Relaxed structures from a DFT study of these cases:
- an N vacancy with added F near the interface of SiO2 on the polar faces of GaN
- an N vacancy near the interface of SiO2 on the polar faces of GaN

They can include metastable forms and reference structures, such as a clean host or a free molecule. Learned potentials proposed many of the starting structures, and made any amorphous part.

A periodic cell (FGa79H6N74O73Si33), relaxed in r2SCAN:
266
Lattice="11.4786 0 0 -0.4415 11.4701 0 0.483 -0.349 25.1699" pbc="T T T"
N 2.292 8.86 0.431
N 8.453 7.214 0.501
N 4.587 11.123 0.586
N 9.373 4.193 0.69
N 6.242 4.894 0.736
N 3.214 5.746 0.705
N 0.111 6.492 0.705
N 5.404 8.025 0.674
N 1.88 0.471 0.846
N 1.007 3.481 0.837
N 10.704 9.572 0.818
N 7.716 10.363 0.827
N 10.311 1.2 0.893
N 7.19 1.935 0.879
N 4.099 2.737 0.956
Ga 10.247 7.745 1.243
Ga 4.065 9.36 1.206
Ga 3.714 0.894 1.333
Ga 11.117 4.75 1.345
Ga 8.007 5.444 1.255
Ga 1.873 7.073 1.255
Ga 7.191 8.559 1.312
Ga 1.022 10.1 1.316
Ga 6.75 0.123 1.364
Ga 8.969 2.439 1.418
Ga 2.756 4.012 1.433
Ga 4.988 6.216 1.358
Ga 0.559 1.719 1.491
Ga 5.872 3.194 1.508
Ga 9.449 10.9 1.476
N 8.053 5.505 3.249
N 1.893 7.058 3.238
N 10.246 7.786 3.235
N 4.084 9.329 3.209
N 6.744 0.131 3.326
N 3.677 0.901 3.317
N 11.146 4.736 3.302
N 4.974 6.269 3.299
N 7.183 8.547 3.268
N 1.02 10.08 3.276
N 0.581 1.694 3.411
N 8.945 2.444 3.37
N 5.861 3.197 3.421
N 2.762 3.994 3.367
N 9.414 10.857 3.399
Ga 1.912 0.391 3.95
Ga 9.379 4.244 3.937
Ga 0.119 6.532 3.889
Ga 8.502 7.272 3.921
Ga 5.403 8.06 3.906
Ga 2.345 8.822 3.929
Ga 10.739 9.554 3.931
Ga 7.63 10.332 3.947
Ga 10.285 1.181 4.006
Ga 7.184 1.908 3.994
Ga 4.078 2.689 3.99
Ga 0.994 3.491 3.993
Ga 6.299 5.005 3.954
Ga 3.207 5.788 3.95
Ga 4.54 11.089 3.95
N 1.901 0.395 5.9
N 10.289 1.171 5.95
N 7.171 1.921 5.932
N 4.073 2.7 5.941
N 0.993 3.482 5.926
N 9.388 4.24 5.886
N 6.279 5.004 5.899
N 3.22 5.784 5.902
N 0.13 6.532 5.86
N 8.503 7.283 5.899
N 5.416 8.056 5.88
N 2.353 8.826 5.895
N 10.751 9.573 5.885
N 7.633 10.34 5.902
N 4.547 11.092 5.918
Ga 3.655 0.899 6.548
Ga 0.598 1.684 6.545
Ga 8.941 2.453 6.518
Ga 5.852 3.218 6.543
Ga 2.752 4.008 6.549
Ga 11.151 4.758 6.541
Ga 8.042 5.475 6.51
Ga 1.89 7.046 6.538
Ga 10.293 7.804 6.501
Ga 7.168 8.574 6.523
Ga 9.412 10.832 6.527
Ga 6.754 0.136 6.568
Ga 4.979 6.283 6.575
Ga 4.112 9.316 6.58
Ga 1.029 10.095 6.556
N 8.924 2.453 8.444
N 6.774 0.134 8.531
N 3.66 0.904 8.5
N 0.616 1.681 8.497
N 5.847 3.225 8.492
N 2.73 4.029 8.485
N 11.143 4.76 8.491
N 8.02 5.454 8.463
N 1.886 7.054 8.479
N 10.268 7.824 8.471
N 7.192 8.578 8.503
N 1.046 10.106 8.518
N 9.43 10.828 8.471
N 4.992 6.286 8.55
N 4.147 9.31 8.56
Ga 8.5 7.247 8.861
Ga 10.281 1.187 8.991
Ga 7.171 1.949 9.128
Ga 4.048 2.735 9.055
Ga 9.382 4.214 9.104
Ga 0.117 6.56 9.134
Ga 4.554 11.131 9.142
Ga 1.919 0.411 9.211
Ga 0.984 3.479 9.165
Ga 6.258 4.977 9.224
Ga 3.201 5.792 9.193
Ga 5.486 8.031 9.249
Ga 2.347 8.808 9.158
Ga 10.771 9.593 9.175
Ga 7.691 10.346 9.182
F 8.12 6.898 10.739
N 10.26 1.228 10.867
N 3.978 2.771 10.933
N 9.366 4.185 11.034
N 0.041 6.643 11.029
N 7.133 1.966 11.082
N 0.914 3.464 11.14
N 3.19 5.814 11.115
N 2.407 8.816 11.102
N 10.876 9.655 11.125
N 7.777 10.391 11.148
N 4.552 11.154 11.132
N 1.958 0.453 11.27
N 6.179 4.926 11.267
N 5.582 8.065 11.284
Ga 4.173 9.329 11.517
Ga 6.806 0.174 11.725
Ga 3.753 1.065 11.745
Ga 0.466 1.627 11.665
Ga 8.947 2.392 11.657
Ga 5.688 3.094 11.728
Ga 11.109 4.847 11.659
Ga 9.594 10.968 11.658
Ga 2.702 4.026 11.778
Ga 7.968 5.188 11.812
Ga 1.822 7.042 11.834
Ga 10.19 7.932 11.886
Ga 1.141 10.09 11.888
Ga 4.899 6.29 11.979
Ga 7.395 8.706 12.086
O 10.976 0.346 13.175
O 4.843 2.079 13.215
H 2.703 3.962 13.298
H 1.7 7.001 13.348
O 9.009 2.05 13.439
O 11.079 5.296 13.404
O 6.672 0.014 13.491
O 8.388 5.465 13.496
O 1.467 9.796 13.646
O 4.787 6.302 13.802
O 7.151 9.018 13.842
Si 9.862 0.95 14.261
Si 9.783 5.409 14.324
Si 7.018 10.498 14.486
O 8.508 11.157 14.749
Si 4.898 2.501 14.814
O 3.25 8.138 14.842
O 6.085 3.635 14.873
Si 2.401 9.516 14.916
O 3.527 10.701 14.945
Si 3.931 6.694 15.12
O 3.436 3.034 15.258
O 9.813 4.143 15.319
O 9.778 6.744 15.273
O 2.746 5.584 15.371
O 10.641 1.641 15.495
O 5.285 1.298 15.807
O 0.873 3.616 15.766
O 6.079 10.436 15.812
Si 2.415 4.101 15.934
O 7.462 5.767 16.013
Si 4.651 11.173 16.021
Si 10.827 3.152 16.075
Si 6.81 4.269 16.192
O 1.564 9.519 16.287
Si 8.633 6.863 16.408
O 4.806 6.809 16.523
O 8.276 8.446 16.626
O 7.821 3.179 16.823
O 10.539 9.855 16.86
O 5.615 4.457 17.276
O 2.654 4.094 17.512
Si 0.533 9.572 17.504
Si 9.063 9.59 17.482
O 4.099 10.831 17.499
O 10.32 3.161 17.632
O 8.154 10.918 17.696
Si 5.286 5.947 17.835
O 9.168 6.392 17.867
Si 8.764 3.11 18.15
O 0.555 8.157 18.316
O 0.958 10.782 18.518
O 6.631 6.426 18.656
O 8.488 1.744 18.949
Si 2.774 4.856 18.91
O 4.08 5.826 18.903
Si 4.836 -0.212 19.033
Si 7.992 0.215 19.012
O 9.405 9.123 19.005
O 6.403 0.129 19.108
O 8.33 4.327 19.145
Si 8.152 5.94 19.054
O 1.474 5.778 19.182
O 4.027 1.161 19.334
Si 1 7.265 19.596
Si 1.191 -0.152 20.043
O 2.923 3.654 19.96
O 3.981 10.016 20.011
O 1.652 1.384 20.28
Si 3.125 2.098 20.307
O 2.263 7.998 20.287
Si 9.449 10.049 20.343
O 8.602 6.613 20.448
O 8.12 10.959 20.353
O 10.676 11.1 20.418
O 11.241 7.065 20.643
Si 2.838 9.352 20.956
O 1.635 10.43 21.061
Si 9.787 7.327 21.289
O 9.551 8.92 21.479
O 3.922 2.204 21.708
O 5.356 0.048 22.306
O 3.239 8.947 22.486
Si 4.827 1.473 22.806
O 9.664 6.728 22.819
O 5.74 8.957 23.384
O 4.918 4.472 23.495
O 11.067 4.577 23.532
O 2.324 5.045 23.547
O 1.111 7.648 23.501
O 6.04 2.236 23.577
O 9.773 2.224 23.609
O 8.36 4.409 23.621
O 6.975 6.562 23.646
O 1.126 1.198 23.722
O 7.786 -0.248 23.787
O 4.276 6.912 23.788
O 8.33 8.635 23.808
Si 2.272 8.705 23.784
Ga 5.599 10.697 23.752
O 9.914 10.656 23.812
Ga 0.756 5.897 23.911
Si 8.53 7.049 23.927
O 1.608 10.197 23.879
O 3.71 0.998 23.956
Si 9.789 3.764 24.033
Ga 6.601 4.005 23.954
Ga 10.86 0.896 24.087
Si 3.774 5.385 24.076
Si 5.735 7.56 24.071
Si 8.446 10.17 24.223
Si 2.305 0.274 24.255
H 7.643 1.556 25.022
H 1.504 3.077 24.983
H 11.138 9.343 24.97
H 4.661 2.418 25.11

A periodic cell (FGa79H6N74O73Si33, charge +1, net moment 1 μB), relaxed in r2SCAN:
266
Lattice="11.4786 0 0 -0.4415 11.4701 0 0.483 -0.349 25.1699" pbc="T T T"
N 2.304 8.885 0.43
N 8.464 7.239 0.514
N 4.602 11.153 0.59
N 9.387 4.22 0.702
N 6.255 4.922 0.741
N 3.228 5.774 0.714
N 0.121 6.517 0.716
N 5.418 8.054 0.681
N 1.895 0.5 0.848
N 1.019 3.51 0.846
N 10.717 9.601 0.824
N 7.73 10.391 0.837
N 10.324 1.226 0.901
N 7.205 1.965 0.887
N 4.119 2.766 0.962
Ga 10.259 7.774 1.244
Ga 4.078 9.389 1.199
Ga 3.73 0.924 1.33
Ga 8.021 5.469 1.261
Ga 1.885 7.101 1.251
Ga 7.205 8.587 1.316
Ga 1.037 10.129 1.31
Ga 6.765 0.152 1.365
Ga 8.985 2.467 1.425
Ga 2.771 4.039 1.431
Ga 11.129 4.777 1.353
Ga 5.004 6.244 1.359
Ga 0.572 1.746 1.49
Ga 5.891 3.227 1.513
Ga 9.463 10.928 1.482
N 1.91 7.091 3.24
N 10.262 7.819 3.244
N 4.103 9.361 3.21
N 6.766 0.166 3.335
N 3.694 0.935 3.321
N 11.16 4.766 3.318
N 8.073 5.537 3.261
N 4.998 6.3 3.307
N 7.203 8.579 3.277
N 1.035 10.113 3.278
N 0.596 1.725 3.416
N 8.965 2.479 3.383
N 5.886 3.234 3.431
N 2.78 4.025 3.371
N 9.431 10.89 3.411
Ga 1.928 0.424 3.943
Ga 3.228 5.822 3.937
Ga 0.136 6.566 3.884
Ga 8.52 7.303 3.925
Ga 5.423 8.094 3.902
Ga 2.363 8.856 3.917
Ga 10.755 9.586 3.931
Ga 4.559 11.122 3.94
Ga 10.303 1.214 4.009
Ga 7.207 1.942 3.998
Ga 4.101 2.724 3.981
Ga 1.012 3.521 3.991
Ga 9.392 4.278 3.951
Ga 6.325 5.04 3.964
Ga 7.649 10.362 3.951
N 1.918 0.433 5.904
N 7.202 1.96 5.945
N 4.107 2.741 5.937
N 1.017 3.515 5.934
N 9.399 4.279 5.914
N 6.318 5.046 5.923
N 3.249 5.823 5.894
N 0.151 6.57 5.864
N 8.525 7.317 5.912
N 5.442 8.095 5.886
N 2.372 8.865 5.888
N 10.766 9.607 5.893
N 7.656 10.37 5.916
N 4.569 11.132 5.916
N 10.309 1.207 5.964
Ga 3.678 0.943 6.522
Ga 0.615 1.717 6.546
Ga 8.968 2.487 6.537
Ga 5.884 3.258 6.542
Ga 2.785 4.046 6.523
Ga 11.169 4.794 6.524
Ga 1.916 7.082 6.514
Ga 10.309 7.837 6.504
Ga 7.196 8.602 6.532
Ga 1.044 10.128 6.539
Ga 9.433 10.87 6.532
Ga 6.779 0.173 6.554
Ga 8.073 5.529 6.554
Ga 5.005 6.322 6.562
Ga 4.131 9.355 6.557
N 6.8 0.178 8.521
N 3.682 0.959 8.479
N 0.636 1.721 8.523
N 8.961 2.484 8.482
N 5.889 3.273 8.504
N 2.777 4.073 8.462
N 11.164 4.797 8.479
N 8.065 5.522 8.548
N 5.026 6.329 8.547
N 1.924 7.089 8.461
N 10.296 7.853 8.481
N 7.215 8.604 8.529
N 4.157 9.357 8.544
N 1.055 10.14 8.512
N 9.45 10.866 8.49
Ga 10.303 1.208 9.035
Ga 4.087 2.781 9.041
Ga 8.54 7.314 8.965
Ga 7.199 1.983 9.129
Ga 1.031 3.548 9.102
Ga 9.421 4.245 9.132
Ga 0.159 6.588 9.09
Ga 2.358 8.846 9.13
Ga 4.575 11.182 9.095
Ga 1.957 0.434 9.162
Ga 6.29 5.029 9.23
Ga 3.242 5.831 9.167
Ga 5.485 8.082 9.218
Ga 10.781 9.614 9.17
Ga 7.702 10.38 9.169
N 4.035 2.826 10.928
N 10.324 1.22 10.954
N 0.17 6.605 10.984
F 8.4 7.173 10.965
N 7.171 2.002 11.099
N 0.994 3.544 11.083
N 9.419 4.203 11.077
N 3.263 5.841 11.091
N 2.382 8.864 11.08
N 10.858 9.629 11.127
N 7.764 10.418 11.117
N 4.556 11.225 11.064
N 1.992 0.477 11.269
N 6.25 5.008 11.28
N 5.487 8.126 11.273
Ga 0.58 1.736 11.448
Ga 4.111 9.435 11.483
Ga 6.796 0.233 11.719
Ga 3.79 1.117 11.722
Ga 8.988 2.403 11.712
Ga 5.745 3.154 11.723
Ga 11.172 4.86 11.671
Ga 9.56 10.923 11.721
Ga 2.77 4.074 11.765
Ga 8.042 5.284 11.818
Ga 1.931 7.059 11.811
Ga 1.12 10.128 11.897
Ga 4.926 6.325 11.997
Ga 10.589 7.881 11.979
Ga 6.98 8.98 12.136
O 4.941 2 13.178
H 2.77 3.961 13.283
H 1.77 6.992 13.318
O 6.077 10.742 13.253
O 10.653 -0.068 13.365
O 8.832 1.859 13.433
O 11.154 5.384 13.401
O 8.479 5.578 13.488
O 1.39 9.679 13.625
O 4.781 6.371 13.811
O 7.521 8.795 13.852
Si 9.663 0.786 14.334
Si 9.855 5.422 14.338
Si 6.964 10.184 14.539
Si 4.949 2.393 14.798
O 6.099 3.561 14.863
Si 2.292 9.445 14.935
O 3.402 10.646 14.937
O 3.13 8.056 14.951
O 8.146 11.2 14.959
Si 3.892 6.637 15.148
O 9.859 4.053 15.185
O 3.478 2.884 15.262
O 2.777 5.44 15.318
O 9.843 6.68 15.373
O 10.538 1.541 15.467
O 5.401 1.117 15.672
O 0.892 3.449 15.69
O 5.882 10.083 15.732
Si 2.427 3.965 15.905
Si 10.819 3.05 16.009
O 7.478 5.702 15.999
Si 4.583 11.032 15.985
Si 6.817 4.21 16.187
O 1.43 9.521 16.279
Si 8.63 6.803 16.436
O 4.777 6.727 16.54
O 8.223 8.379 16.622
O 7.84 3.124 16.795
O 10.426 9.861 16.889
O 5.613 4.38 17.26
O 2.617 4.01 17.486
Si 8.96 9.539 17.507
Si 0.428 9.578 17.519
O 4.067 10.816 17.488
O 10.326 3.125 17.569
O 7.982 10.815 17.715
Si 5.261 5.855 17.85
O 9.139 6.354 17.905
Si 8.781 3.048 18.125
O 0.477 8.165 18.328
O 0.873 10.792 18.516
O 6.603 6.328 18.677
O 8.511 1.671 18.909
Si 2.703 4.797 18.881
O 4.045 5.717 18.899
Si 4.765 -0.203 19.028
Si 7.913 0.179 19.028
O 9.315 9.073 19.022
O 6.321 0.186 19.139
O 8.34 4.252 19.131
O 1.423 5.763 19.093
Si 8.133 5.865 19.082
O 3.921 1.154 19.294
Si 0.962 7.238 19.571
O 2.78 3.614 19.958
O 3.909 10.024 19.999
Si 1.113 -0.196 20.062
O 2.254 7.939 20.246
Si 3.051 2.07 20.318
O 1.597 1.321 20.36
Si 9.37 10.01 20.355
O 8.035 10.914 20.366
O 10.59 11.07 20.416
O 8.585 6.532 20.478
O 11.222 7.031 20.642
Si 2.785 9.307 20.93
O 1.532 10.324 21.042
Si 9.768 7.287 21.294
O 9.502 8.876 21.48
O 3.921 2.207 21.673
O 5.344 0.064 22.31
O 3.218 8.92 22.454
Si 4.828 1.501 22.792
O 9.669 6.726 22.839
O 5.734 8.985 23.391
O 4.921 4.487 23.507
O 11.083 4.587 23.545
O 1.093 7.681 23.525
O 9.772 2.242 23.627
O 6.051 2.26 23.553
O 8.37 4.431 23.635
O 2.33 5.079 23.558
O 1.132 1.223 23.731
O 6.981 6.584 23.654
Ga 5.611 10.728 23.748
O 7.798 -0.225 23.795
O 4.288 6.935 23.798
Si 2.276 8.724 23.776
O 8.335 8.653 23.826
O 9.926 10.672 23.817
Ga 0.757 5.923 23.916
Si 8.537 7.067 23.94
O 1.651 10.232 23.871
O 3.715 1.055 23.958
Si 9.798 3.784 24.043
Ga 6.609 4.025 23.95
Ga 10.867 0.915 24.09
Si 3.782 5.41 24.083
Si 5.745 7.587 24.075
Si 8.457 10.191 24.231
Si 2.321 0.309 24.256
H 7.663 1.587 25.03
H 1.512 3.11 24.991
H 11.146 9.37 24.976
H 4.68 2.446 25.115

A periodic cell (FGa79H6N74O73Si33), relaxed in r2SCAN:
266
Lattice="11.4786 0 0 -0.4415 11.4701 0 0.483 -0.349 25.1699" pbc="T T T"
N 2.295 8.869 0.429
N 8.455 7.224 0.504
N 4.59 11.132 0.586
N 9.375 4.204 0.692
N 6.245 4.904 0.737
N 3.217 5.755 0.707
N 0.112 6.501 0.706
N 5.408 8.033 0.676
N 1.883 0.482 0.843
N 1.007 3.492 0.838
N 10.706 9.583 0.817
N 7.718 10.372 0.827
N 10.312 1.21 0.895
N 7.192 1.946 0.882
N 4.104 2.747 0.956
Ga 10.249 7.756 1.244
Ga 4.068 9.369 1.205
Ga 3.717 0.905 1.332
Ga 11.118 4.76 1.349
Ga 8.01 5.454 1.259
Ga 1.874 7.082 1.254
Ga 7.194 8.568 1.315
Ga 1.024 10.111 1.313
Ga 6.754 0.133 1.365
Ga 8.971 2.451 1.422
Ga 2.758 4.021 1.431
Ga 4.991 6.224 1.36
Ga 0.56 1.728 1.489
Ga 5.875 3.206 1.512
Ga 9.451 10.91 1.477
N 1.894 7.068 3.237
N 10.246 7.798 3.236
N 4.086 9.34 3.207
N 6.747 0.144 3.327
N 3.679 0.914 3.315
N 11.144 4.747 3.306
N 8.055 5.518 3.252
N 4.978 6.279 3.302
N 7.185 8.558 3.271
N 1.02 10.091 3.273
N 0.58 1.705 3.409
N 8.946 2.459 3.375
N 5.864 3.212 3.425
N 2.762 4.004 3.365
N 9.414 10.868 3.401
Ga 1.912 0.403 3.946
Ga 9.377 4.259 3.947
Ga 3.208 5.798 3.947
Ga 0.118 6.544 3.89
Ga 8.504 7.284 3.926
Ga 5.405 8.071 3.907
Ga 2.345 8.833 3.923
Ga 10.739 9.565 3.932
Ga 7.631 10.342 3.949
Ga 4.54 11.101 3.947
Ga 10.286 1.193 4.007
Ga 7.186 1.921 3.996
Ga 4.079 2.701 3.99
Ga 0.994 3.501 3.992
Ga 6.305 5.018 3.963
N 1.9 0.409 5.896
N 7.172 1.936 5.935
N 4.077 2.715 5.941
N 0.993 3.492 5.924
N 9.381 4.26 5.899
N 6.29 5.021 5.913
N 3.222 5.793 5.897
N 0.128 6.544 5.861
N 8.504 7.298 5.904
N 5.417 8.068 5.883
N 2.351 8.839 5.885
N 10.749 9.583 5.885
N 7.631 10.351 5.905
N 4.546 11.108 5.915
N 10.286 1.185 5.95
Ga 3.653 0.914 6.544
Ga 0.596 1.694 6.546
Ga 8.942 2.469 6.523
Ga 5.855 3.234 6.547
Ga 2.751 4.018 6.547
Ga 11.152 4.769 6.542
Ga 8.047 5.503 6.542
Ga 1.891 7.057 6.527
Ga 10.292 7.815 6.514
Ga 7.17 8.584 6.527
Ga 1.026 10.108 6.549
Ga 9.412 10.844 6.527
Ga 6.753 0.151 6.563
Ga 4.977 6.294 6.571
Ga 4.108 9.331 6.568
N 6.771 0.155 8.528
N 3.656 0.923 8.495
N 0.611 1.688 8.496
N 8.925 2.473 8.45
N 5.852 3.248 8.498
N 2.728 4.036 8.482
N 11.144 4.765 8.487
N 8.028 5.499 8.516
N 4.989 6.295 8.547
N 1.893 7.063 8.463
N 10.271 7.832 8.482
N 7.184 8.589 8.512
N 4.136 9.331 8.547
N 1.042 10.12 8.505
N 9.425 10.838 8.47
Ga 8.508 7.289 8.926
Ga 10.277 1.194 8.998
Ga 7.174 1.968 9.128
Ga 4.051 2.751 9.054
Ga 9.39 4.231 9.116
Ga 0.129 6.562 9.137
Ga 2.332 8.818 9.137
Ga 4.549 11.151 9.127
Ga 1.915 0.419 9.207
Ga 0.982 3.483 9.164
Ga 6.26 5 9.236
Ga 3.197 5.798 9.187
Ga 5.459 8.048 9.219
Ga 10.772 9.6 9.188
Ga 7.686 10.363 9.166
N 10.244 1.224 10.876
N 3.996 2.789 10.934
F 8.124 7.113 10.89
N 9.372 4.211 11.045
N 0.109 6.603 11.014
N 7.141 1.983 11.085
N 0.92 3.446 11.137
N 3.205 5.803 11.108
N 2.376 8.821 11.078
N 10.873 9.661 11.115
N 7.761 10.378 11.133
N 4.548 11.173 11.116
N 1.964 0.46 11.267
N 6.205 4.961 11.276
N 5.495 8.079 11.26
Ga 4.109 9.367 11.491
Ga 6.801 0.198 11.713
Ga 3.754 1.083 11.738
Ga 0.46 1.616 11.665
Ga 8.953 2.41 11.67
Ga 5.703 3.118 11.731
Ga 11.137 4.846 11.659
Ga 9.59 10.946 11.661
Ga 2.7 4.021 11.777
Ga 7.994 5.234 11.835
Ga 1.841 7.031 11.819
Ga 1.122 10.098 11.878
Ga 4.883 6.283 11.982
Ga 7.17 8.766 12.017
Ga 10.347 7.899 12.106
O 10.978 0.338 13.175
O 4.875 2.075 13.21
H 2.713 3.952 13.297
H 1.748 7.013 13.336
O 8.991 2.023 13.445
O 11.116 5.24 13.419
O 6.658 -0.08 13.464
O 8.413 5.434 13.527
O 1.499 9.788 13.627
O 4.8 6.316 13.804
O 7.218 8.96 13.796
Si 9.86 0.93 14.261
Si 9.821 5.386 14.338
Si 7.038 10.437 14.465
O 8.508 11.127 14.735
Si 4.929 2.478 14.815
O 6.105 3.621 14.882
O 3.24 8.116 14.876
Si 2.406 9.505 14.915
O 3.543 10.679 14.942
Si 3.936 6.676 15.129
O 3.465 2.994 15.268
O 9.838 4.116 15.33
O 9.819 6.708 15.304
O 2.767 5.546 15.357
O 10.636 1.611 15.502
O 5.339 1.26 15.782
O 0.898 3.565 15.77
O 6.091 10.364 15.784
Si 2.436 4.065 15.932
O 7.482 5.751 16.029
Si 4.681 11.138 16.007
Si 10.846 3.119 16.082
Si 6.832 4.252 16.203
O 1.554 9.532 16.276
Si 8.66 6.842 16.419
O 4.816 6.781 16.528
O 8.292 8.427 16.618
O 7.842 3.161 16.832
O 10.536 9.861 16.866
O 5.635 4.435 17.288
O 2.674 4.081 17.509
Si 0.533 9.576 17.501
Si 9.061 9.578 17.483
O 4.134 10.816 17.491
O 10.343 3.134 17.642
O 8.138 10.897 17.698
Si 5.3 5.925 17.843
O 9.183 6.386 17.887
Si 8.786 3.092 18.158
O 0.56 8.161 18.313
O 0.965 10.785 18.513
O 6.643 6.406 18.667
Si 2.779 4.848 18.906
O 4.092 5.809 18.91
Si 4.84 -0.214 19.028
Si 7.993 0.202 19.018
O 8.506 1.727 18.957
O 9.403 9.108 19.005
O 6.404 0.137 19.123
Si 8.165 5.924 19.066
O 8.351 4.311 19.151
O 1.481 5.777 19.162
O 4.02 1.155 19.316
Si 1.007 7.261 19.588
Si 1.192 -0.159 20.04
O 2.913 3.647 19.959
O 3.98 10.017 20.006
O 1.654 1.375 20.286
Si 3.126 2.091 20.3
O 2.271 7.989 20.282
Si 9.452 10.037 20.342
O 8.119 10.941 20.357
O 10.674 11.094 20.407
O 8.61 6.597 20.462
O 11.25 7.054 20.639
Si 2.839 9.346 20.951
O 1.629 10.415 21.056
Si 9.799 7.318 21.293
O 9.565 8.911 21.479
O 3.936 2.202 21.693
O 5.356 0.049 22.31
O 3.241 8.946 22.482
Si 4.833 1.479 22.803
O 9.676 6.732 22.828
O 5.745 8.964 23.387
O 4.919 4.474 23.499
O 11.073 4.58 23.535
O 2.327 5.057 23.548
O 1.111 7.658 23.503
O 6.048 2.241 23.572
O 9.772 2.231 23.612
O 8.364 4.417 23.622
O 6.981 6.57 23.647
O 1.127 1.207 23.721
O 7.79 -0.24 23.788
O 4.283 6.917 23.789
O 8.338 8.643 23.806
Si 2.275 8.713 23.781
Ga 5.604 10.704 23.755
O 9.918 10.664 23.812
Ga 0.757 5.906 23.912
Si 8.537 7.057 23.929
O 1.619 10.209 23.874
O 3.711 1.016 23.953
Si 9.791 3.772 24.035
Ga 6.605 4.011 23.954
Ga 10.861 0.904 24.089
Si 3.777 5.392 24.078
Si 5.741 7.567 24.073
Si 8.45 10.178 24.224
Si 2.309 0.286 24.253
H 7.645 1.567 25.025
H 1.502 3.09 24.984
H 11.138 9.353 24.97
H 4.666 2.428 25.111
